Relaxed structures: Pn-3m Ag2O(110) on Pm-3m CsPbBr3(110)

3 cells of Ag2O(110) on 2 of CsPbBr3(110), with [1-11] along [1-10]; the film is strained by +1.5% and +1.5% in the plane and −3.1% along its normal. The learned potential PET-MAD placed the film on the substrate, for up to three pairs of terminations. DFT then relaxed up to 6 Å on each side of the interface, with the rest of the substrate held and the rest of the film rigid, and the same atoms of each slab alone.

The interface (84 Ag, 30 Br, 10 Cs, 42 O and 10 Pb atoms), relaxed in r2SCAN+rVV10:
176
Lattice="0 8.3162 0 -11.7609 0 0 0 0 56" pbc="T T F"
Br -8.824 7.054 7.167
Br -2.944 7.054 7.167
Pb -8.827 4.54 8.38
Pb -2.947 4.54 8.38
Br -5.885 4.296 8.777
Br -0.004 4.296 8.777
Cs -5.883 8.3 8.951
Cs -0.003 8.3 8.951
Br -8.829 1.883 10.373
Br -2.949 1.883 10.373
Br -8.817 5.786 10.923
Br -2.936 5.786 10.923
Pb -8.821 0 12.65
Br -5.88 0 12.65
Pb -2.94 0 12.65
Br 0 0 12.65
Cs -5.88 4.158 12.65
Cs 0 4.158 12.65
Br -8.821 2.079 14.729
Br -2.94 2.079 14.729
Br -8.821 6.237 14.729
Br -2.94 6.237 14.729
Cs -5.88 0 16.809
Cs 0 0 16.809
Pb -8.821 4.158 16.809
Br -5.88 4.158 16.809
Pb -2.94 4.158 16.809
Br 0 4.158 16.809
Br -8.821 2.079 18.888
Br -2.94 2.079 18.888
Br -8.821 6.237 18.888
Br -2.94 6.237 18.888
Pb -8.821 0 20.967
Br -5.88 0 20.967
Pb -2.94 0 20.967
Br 0 0 20.967
Cs -5.88 4.158 20.967
Cs 0 4.158 20.967
Br -2.909 5.869 22.588
Br -8.844 5.844 22.698
Br -8.844 1.74 23.507
Br -2.938 1.74 23.77
Cs -0.008 7.9 24.305
Cs -5.875 7.897 24.415
Br -5.795 4.223 25.102
Br -11.695 4.199 25.734
Pb -8.8 3.937 25.917
Br -2.935 6.764 26.038
Pb -3.236 3.686 26.238
Br -8.91 6.952 26.17
Ag -1.898 0.205 27.448
Ag -11.175 6.455 27.546
Ag -7.062 7.713 27.997
O -4.407 3.21 28.164
O -8.543 3.882 28.203
O -0.84 1.672 28.512
Ag -6.476 3.594 28.491
Ag -4.611 1.171 28.595
O -4.984 7.461 28.597
Ag -0.904 3.732 28.818
O -1.088 5.801 28.826
Ag -10.814 0.685 28.906
Ag -3.105 6.486 29.077
O -9.055 7.98 29.136
Ag -8.889 5.824 29.208
Ag -9.581 3.236 29.924
Ag -3.666 3.729 30.041
Ag -1.804 0.996 30.252
Ag -5.773 6.566 30.277
Ag -11.75 6.413 30.446
Ag -7.94 0.688 30.491
O -10.631 3.011 31.728
O -2.843 0.123 31.821
Ag -6.726 3.605 31.823
Ag -0.841 3.652 31.838
O -6.771 5.646 31.829
Ag -4.764 0.858 31.867
O -6.693 1.568 31.874
O -2.823 4.285 31.853
Ag -2.837 6.363 31.947
Ag -10.687 0.946 31.957
Ag -8.697 6.39 32.024
O -10.6 7.191 31.978
Ag -7.758 0.822 33.482
Ag -1.866 0.822 33.475
Ag -9.707 3.594 33.475
Ag -3.838 3.594 33.482
Ag -11.678 6.366 33.482
Ag -5.786 6.366 33.475
O -8.778 0.097 35.103
Ag -10.693 0.826 35.101
Ag -4.814 0.82 35.098
O -0.852 1.543 35.099
O -4.857 2.869 35.103
Ag -6.773 3.598 35.101
Ag -0.894 3.592 35.098
O -8.692 4.315 35.099
O -0.937 5.641 35.103
Ag -8.734 6.364 35.098
Ag -2.852 6.37 35.101
O -4.772 7.088 35.099
Ag -7.747 0.822 36.714
Ag -1.878 0.822 36.72
Ag -9.718 3.594 36.72
Ag -3.826 3.594 36.714
Ag -11.667 6.366 36.714
Ag -5.798 6.366 36.72
O -2.897 0.097 38.341
Ag -10.694 0.82 38.337
Ag -4.812 0.826 38.34
O -6.732 1.543 38.338
O -10.738 2.869 38.341
Ag -6.774 3.592 38.337
Ag -0.892 3.598 38.34
O -2.812 4.315 38.338
O -6.818 5.641 38.341
Ag -8.733 6.37 38.34
Ag -2.854 6.364 38.337
O -10.652 7.088 38.338
Ag -7.758 0.822 39.959
Ag -1.866 0.822 39.952
Ag -9.707 3.594 39.952
Ag -3.838 3.594 39.959
Ag -11.678 6.366 39.959
Ag -5.786 6.366 39.952
O -8.778 0.097 41.58
Ag -10.693 0.826 41.578
Ag -4.814 0.82 41.575
O -0.852 1.543 41.576
O -4.857 2.869 41.58
Ag -6.773 3.598 41.578
Ag -0.894 3.592 41.575
O -8.692 4.315 41.576
O -0.937 5.641 41.58
Ag -8.734 6.364 41.575
Ag -2.852 6.37 41.578
O -4.772 7.088 41.576
Ag -7.747 0.822 43.19
Ag -1.878 0.822 43.197
Ag -9.718 3.594 43.197
Ag -3.826 3.594 43.19
Ag -11.667 6.366 43.19
Ag -5.798 6.366 43.197
O -2.914 0.076 44.788
Ag -10.726 0.779 44.818
Ag -4.856 0.795 44.818
O -10.755 2.848 44.788
Ag -6.806 3.551 44.818
Ag -0.935 3.567 44.818
O -6.835 5.62 44.788
Ag -8.776 6.339 44.818
Ag -2.885 6.323 44.818
O -6.809 1.48 44.896
O -2.889 4.252 44.896
O -10.729 7.024 44.896
Ag -1.703 0.939 46.266
Ag -9.544 3.711 46.266
Ag -5.624 6.483 46.266
Ag -7.897 0.703 46.492
Ag -3.977 3.475 46.492
Ag -0.056 6.247 46.492
Ag -10.88 0.507 47.933
Ag -5.146 0.718 47.935
Ag -6.96 3.279 47.933
Ag -1.226 3.49 47.935
Ag -3.04 6.051 47.933
Ag -9.066 6.262 47.935
O -5.011 2.736 48.084
O -1.091 5.508 48.084
O -8.931 8.28 48.084
O -0.95 1.448 48.196
O -8.791 4.22 48.196
O -4.87 6.992 48.196
Ag -2.658 0.239 48.787
Ag -10.498 3.011 48.787
Ag -6.578 5.784 48.787

The strained slab of Pn-3m Ag2O(110) alone (84 Ag and 42 O atoms), relaxed in r2SCAN+rVV10:
126
Lattice="0 8.3162 0 -11.7609 0 0 0 0 34.56" pbc="T T F"
Ag -1.018 7.567 6.926
Ag -10.761 4.412 7.01
Ag -6.786 6.001 7.027
O -1.312 1.369 7.06
O -1.042 5.45 7.345
O -4.915 6.95 7.297
O -8.634 4.832 7.406
O -9.105 0.656 7.541
Ag -11.023 1.296 7.527
Ag -1.485 3.388 7.524
O -5.035 2.71 7.566
Ag -4.978 0.677 7.683
Ag -3.133 5.924 7.677
Ag -6.973 3.396 7.769
Ag -9.233 6.912 7.786
Ag -2.096 0.881 8.955
Ag -3.992 3.454 9.132
Ag -7.973 1.054 9.18
Ag -0.083 6.09 9.166
Ag -9.319 3.91 9.294
Ag -5.463 6.576 9.366
O -10.651 2.927 10.635
O -2.844 0.068 10.714
Ag -10.729 0.851 10.69
Ag -0.858 3.561 10.683
O -2.816 4.239 10.67
O -6.846 5.707 10.729
Ag -2.809 6.313 10.72
O -10.756 7.086 10.652
Ag -4.791 0.802 10.769
O -6.713 1.563 10.751
Ag -6.747 3.637 10.802
Ag -8.775 6.457 10.769
Ag -7.755 0.825 12.338
Ag -1.863 0.825 12.332
Ag -9.704 3.597 12.332
Ag -3.835 3.597 12.338
Ag -11.675 6.369 12.338
Ag -5.783 6.369 12.332
O -8.775 0.099 13.959
Ag -10.69 0.829 13.958
Ag -4.811 0.822 13.955
O -0.849 1.546 13.956
O -4.854 2.871 13.959
Ag -6.77 3.601 13.958
Ag -0.891 3.594 13.955
O -8.689 4.318 13.956
O -0.934 5.643 13.959
Ag -8.731 6.366 13.955
Ag -2.849 6.373 13.958
O -4.769 7.09 13.956
Ag -7.743 0.825 15.57
Ag -1.875 0.825 15.577
Ag -9.715 3.597 15.577
Ag -3.823 3.597 15.57
Ag -11.664 6.369 15.57
Ag -5.795 6.369 15.577
O -2.894 0.099 17.198
Ag -10.691 0.822 17.193
Ag -4.809 0.829 17.196
O -6.729 1.546 17.194
O -10.735 2.871 17.198
Ag -6.771 3.594 17.193
Ag -0.889 3.601 17.196
O -2.809 4.318 17.194
O -6.815 5.643 17.198
Ag -8.73 6.373 17.196
Ag -2.851 6.366 17.193
O -10.649 7.09 17.194
Ag -7.755 0.825 18.815
Ag -1.863 0.825 18.808
Ag -9.704 3.597 18.808
Ag -3.835 3.597 18.815
Ag -11.675 6.369 18.815
Ag -5.783 6.369 18.808
O -8.775 0.099 20.436
Ag -10.69 0.829 20.434
Ag -4.811 0.822 20.431
O -0.849 1.546 20.432
O -4.854 2.871 20.436
Ag -6.77 3.601 20.434
Ag -0.891 3.594 20.431
O -8.689 4.318 20.432
O -0.934 5.643 20.436
Ag -8.731 6.366 20.431
Ag -2.849 6.373 20.434
O -4.769 7.09 20.432
Ag -7.743 0.825 22.046
Ag -3.823 3.597 22.046
Ag -11.664 6.369 22.046
Ag -1.875 0.825 22.053
Ag -9.715 3.597 22.053
Ag -5.795 6.369 22.053
O -2.911 0.079 23.644
O -10.752 2.85 23.644
O -6.832 5.623 23.644
Ag -10.723 0.781 23.674
Ag -4.853 0.797 23.674
Ag -6.803 3.553 23.674
Ag -0.932 3.569 23.674
Ag -8.773 6.341 23.674
Ag -2.882 6.325 23.674
O -6.806 1.482 23.752
O -2.886 4.255 23.752
O -10.726 7.027 23.752
Ag -1.7 0.941 25.122
Ag -9.541 3.713 25.122
Ag -5.621 6.485 25.122
Ag -7.894 0.705 25.348
Ag -3.974 3.478 25.348
Ag -0.053 6.25 25.348
Ag -10.877 0.509 26.79
Ag -5.143 0.72 26.791
Ag -6.957 3.281 26.79
Ag -1.222 3.492 26.791
Ag -3.037 6.053 26.79
Ag -9.063 6.264 26.791
O -5.008 2.738 26.94
O -1.088 5.51 26.94
O -8.928 8.282 26.94
O -0.947 1.45 27.052
O -8.788 4.222 27.052
O -4.867 6.994 27.052
Ag -2.655 0.242 27.643
Ag -10.495 3.014 27.643
Ag -6.575 5.786 27.643
